Relaxed structures from a DFT study of NO adsorbed on bare TiN(100)

They can include metastable forms and reference structures, such as a clean host or a free molecule. Learned potentials proposed many of the starting structures, and made any amorphous part.

A slab (N53OTi52), relaxed in rev-vdW-DF2 with the first 52 atoms held:
106
Lattice="10.7851 0 0 0 10.7851 0 0 0 23.0322" pbc="T T F"
N 0 0 5.007
Ti 2.074 0.415 5.007
N 4.148 0.829 5.007
Ti 6.222 1.245 5.007
N 8.297 1.659 5.007
Ti 10.37 2.074 5.007
N 1.659 2.489 5.007
Ti 3.733 2.904 5.007
N 5.807 3.319 5.007
Ti 7.881 3.733 5.007
N 9.955 4.148 5.007
Ti 1.245 4.563 5.007
N 3.319 4.978 5.007
Ti 5.393 5.393 5.007
N 7.466 5.807 5.007
Ti 9.54 6.222 5.007
N 0.829 6.637 5.007
Ti 2.904 7.052 5.007
N 4.978 7.466 5.007
Ti 7.052 7.881 5.007
N 9.126 8.297 5.007
Ti 0.415 8.711 5.007
N 2.489 9.126 5.007
Ti 4.563 9.54 5.007
N 6.637 9.955 5.007
Ti 8.711 10.37 5.007
Ti 0 0 7.122
N 2.074 0.415 7.122
Ti 4.148 0.829 7.122
N 6.222 1.245 7.122
Ti 8.297 1.659 7.122
N 10.37 2.074 7.122
Ti 1.659 2.489 7.122
N 3.733 2.904 7.122
Ti 5.807 3.319 7.122
N 7.881 3.733 7.122
Ti 9.955 4.148 7.122
N 1.245 4.563 7.122
Ti 3.319 4.978 7.122
N 5.393 5.393 7.122
Ti 7.466 5.807 7.122
N 9.54 6.222 7.122
Ti 0.829 6.637 7.122
N 2.904 7.052 7.122
Ti 4.978 7.466 7.122
N 7.052 7.881 7.122
Ti 9.126 8.297 7.122
N 0.415 8.711 7.122
Ti 2.489 9.126 7.122
N 4.563 9.54 7.122
Ti 6.637 9.955 7.122
N 8.711 10.37 7.122
Ti 2.07 0.418 9.228
Ti 6.217 1.271 9.232
Ti 10.358 2.073 9.228
Ti 3.745 2.937 9.228
Ti 7.849 3.727 9.231
Ti 1.274 4.569 9.233
Ti 5.364 5.37 9.229
Ti 9.554 6.223 9.224
Ti 2.907 7.027 9.234
Ti 7.057 7.881 9.23
N 9.127 8.296 9.25
Ti 0.415 8.711 9.233
Ti 4.564 9.537 9.218
Ti 8.709 10.373 9.231
N 10.783 0.001 9.25
N 4.145 0.832 9.251
N 8.289 1.662 9.258
N 1.657 2.489 9.255
N 5.802 3.322 9.282
N 9.954 4.148 9.259
N 3.318 4.978 9.279
N 7.467 5.807 9.253
N 0.835 6.636 9.257
N 4.979 7.464 9.254
N 2.491 9.121 9.256
N 6.635 9.963 9.253
Ti 10.781 -0.001 11.244
Ti 4.148 0.823 11.238
Ti 1.638 2.478 11.239
Ti 9.955 4.15 11.243
Ti 7.475 5.808 11.239
Ti 4.981 7.487 11.239
Ti 9.127 8.294 11.243
Ti 2.49 9.134 11.244
Ti 6.639 9.951 11.241
Ti 8.288 1.667 11.252
N 3.707 2.824 11.263
N 5.457 5.447 11.262
Ti 0.837 6.634 11.251
N 2.067 0.412 11.389
N 6.218 1.247 11.391
N 10.359 2.076 11.393
N 7.877 3.737 11.394
N 1.222 4.556 11.386
N 9.548 6.223 11.389
N 2.902 7.073 11.383
N 7.057 7.888 11.39
N 0.416 8.713 11.393
N 4.562 9.541 11.389
N 8.707 10.37 11.393
Ti 5.777 3.338 11.502
Ti 3.363 4.948 11.553
N 4.157 4.419 13.147
O 5.222 3.711 13.401

A slab (N53OTi52), relaxed in vdW-DF2 with the first 52 atoms held:
106
Lattice="11.0371 0 0 0 11.0371 0 0 0 23.5704" pbc="T T F"
N 0 0 5.124
Ti 2.122 0.424 5.124
N 4.245 0.849 5.124
Ti 6.367 1.274 5.124
N 8.491 1.698 5.124
Ti 10.613 2.122 5.124
N 1.698 2.547 5.124
Ti 3.821 2.972 5.124
N 5.943 3.396 5.124
Ti 8.065 3.821 5.124
N 10.188 4.245 5.124
Ti 1.274 4.67 5.124
N 3.396 5.094 5.124
Ti 5.519 5.519 5.124
N 7.641 5.943 5.124
Ti 9.763 6.367 5.124
N 0.849 6.792 5.124
Ti 2.972 7.217 5.124
N 5.094 7.641 5.124
Ti 7.217 8.065 5.124
N 9.339 8.491 5.124
Ti 0.424 8.915 5.124
N 2.547 9.339 5.124
Ti 4.67 9.763 5.124
N 6.792 10.188 5.124
Ti 8.915 10.613 5.124
Ti 0 0 7.288
N 2.122 0.424 7.288
Ti 4.245 0.849 7.288
N 6.367 1.274 7.288
Ti 8.491 1.698 7.288
N 10.613 2.122 7.288
Ti 1.698 2.547 7.288
N 3.821 2.972 7.288
Ti 5.943 3.396 7.288
N 8.065 3.821 7.288
Ti 10.188 4.245 7.288
N 1.274 4.67 7.288
Ti 3.396 5.094 7.288
N 5.519 5.519 7.288
Ti 7.641 5.943 7.288
N 9.763 6.367 7.288
Ti 0.849 6.792 7.288
N 2.972 7.217 7.288
Ti 5.094 7.641 7.288
N 7.217 8.065 7.288
Ti 9.339 8.491 7.288
N 0.424 8.915 7.288
Ti 2.547 9.339 7.288
N 4.67 9.763 7.288
Ti 6.792 10.188 7.288
N 8.915 10.613 7.288
Ti 2.116 0.43 9.445
Ti 6.364 1.307 9.45
Ti 10.597 2.122 9.445
Ti 8.021 3.813 9.447
Ti 9.78 6.368 9.442
Ti 7.223 8.064 9.448
Ti 4.671 9.761 9.434
N 11.035 0.002 9.477
N 4.242 0.851 9.477
N 8.483 1.701 9.486
N 1.696 2.548 9.481
Ti 3.844 3.017 9.456
N 5.94 3.398 9.497
N 10.187 4.245 9.492
Ti 1.319 4.676 9.455
N 3.397 5.093 9.489
Ti 5.481 5.483 9.457
N 7.642 5.942 9.479
N 0.855 6.79 9.485
Ti 2.976 7.178 9.457
N 5.096 7.639 9.48
N 9.341 8.488 9.476
Ti 0.424 8.916 9.451
N 2.55 9.333 9.485
N 6.789 10.195 9.482
Ti 8.912 10.614 9.45
Ti 4.243 0.842 11.503
Ti 8.483 1.707 11.523
Ti 1.675 2.537 11.506
N 3.796 2.896 11.518
Ti 10.189 4.249 11.513
N 5.579 5.57 11.517
Ti 7.646 5.944 11.504
Ti 0.858 6.788 11.521
Ti 5.094 7.664 11.506
Ti 9.34 8.485 11.513
Ti 2.549 9.348 11.514
Ti 6.794 10.181 11.511
Ti 11.035 11.035 11.514
N 2.116 0.422 11.644
N 10.604 2.123 11.647
N 1.249 4.661 11.648
N 9.771 6.369 11.643
N 2.97 7.24 11.646
N 7.222 8.071 11.644
N 0.426 8.917 11.647
N 4.669 9.764 11.643
N 8.912 10.612 11.647
N 6.364 1.279 11.655
N 8.059 3.823 11.658
Ti 5.93 3.401 11.849
Ti 3.443 5.063 11.92
N 4.208 4.553 13.533
O 5.326 3.807 13.693

A slab (N53OTi52), relaxed in RPBE with the first 52 atoms held:
106
Lattice="10.896 0 0 0 10.896 0 0 0 23.2691" pbc="T T F"
N 0 0 5.058
Ti 2.095 0.419 5.058
N 4.191 0.838 5.058
Ti 6.286 1.258 5.058
N 8.382 1.676 5.058
Ti 10.477 2.095 5.058
N 1.676 2.514 5.058
Ti 3.772 2.934 5.058
N 5.867 3.353 5.058
Ti 7.962 3.772 5.058
N 10.057 4.191 5.058
Ti 1.258 4.61 5.058
N 3.353 5.029 5.058
Ti 5.448 5.448 5.058
N 7.543 5.867 5.058
Ti 9.639 6.286 5.058
N 0.838 6.706 5.058
Ti 2.934 7.124 5.058
N 5.029 7.543 5.058
Ti 7.124 7.962 5.058
N 9.22 8.382 5.058
Ti 0.419 8.801 5.058
N 2.514 9.22 5.058
Ti 4.61 9.639 5.058
N 6.706 10.057 5.058
Ti 8.801 10.477 5.058
Ti 0 0 7.195
N 2.095 0.419 7.195
Ti 4.191 0.838 7.195
N 6.286 1.258 7.195
Ti 8.382 1.676 7.195
N 10.477 2.095 7.195
Ti 1.676 2.514 7.195
N 3.772 2.934 7.195
Ti 5.867 3.353 7.195
N 7.962 3.772 7.195
Ti 10.057 4.191 7.195
N 1.258 4.61 7.195
Ti 3.353 5.029 7.195
N 5.448 5.448 7.195
Ti 7.543 5.867 7.195
N 9.639 6.286 7.195
Ti 0.838 6.706 7.195
N 2.934 7.124 7.195
Ti 5.029 7.543 7.195
N 7.124 7.962 7.195
Ti 9.22 8.382 7.195
N 0.419 8.801 7.195
Ti 2.514 9.22 7.195
N 4.61 9.639 7.195
Ti 6.706 10.057 7.195
N 8.801 10.477 7.195
N 10.894 0 9.342
Ti 2.09 0.422 9.326
N 4.188 0.841 9.344
Ti 6.282 1.286 9.33
Ti 10.463 2.095 9.326
N 1.674 2.515 9.349
Ti 3.787 2.971 9.329
Ti 7.926 3.765 9.329
Ti 1.292 4.616 9.332
Ti 5.416 5.422 9.33
N 7.544 5.867 9.347
Ti 9.655 6.287 9.322
Ti 2.937 7.095 9.334
N 5.03 7.54 9.347
Ti 7.131 7.963 9.328
N 9.221 8.381 9.342
Ti 0.419 8.801 9.332
N 2.517 9.214 9.349
Ti 4.612 9.635 9.316
N 6.703 10.066 9.346
Ti 8.798 10.48 9.33
N 8.374 1.68 9.351
N 5.861 3.357 9.379
N 10.057 4.191 9.353
N 3.353 5.028 9.373
N 0.844 6.704 9.351
Ti 4.19 0.829 11.343
Ti 1.651 2.501 11.345
Ti 10.057 4.194 11.35
Ti 7.552 5.868 11.345
Ti 5.033 7.57 11.345
Ti 9.22 8.379 11.35
Ti 6.708 10.054 11.347
Ti 8.375 1.685 11.36
N 3.743 2.85 11.382
N 5.515 5.506 11.38
Ti 0.845 6.702 11.359
Ti 2.515 9.228 11.351
Ti 10.893 10.894 11.35
N 2.087 0.416 11.513
N 6.283 1.258 11.517
N 10.465 2.096 11.517
N 7.959 3.776 11.52
N 1.231 4.602 11.511
N 9.647 6.288 11.512
N 2.931 7.149 11.508
N 7.13 7.97 11.513
N 0.42 8.803 11.517
N 4.609 9.64 11.513
N 8.797 10.477 11.517
Ti 5.84 3.37 11.634
Ti 3.405 4.993 11.694
N 4.191 4.47 13.3
O 5.268 3.754 13.538
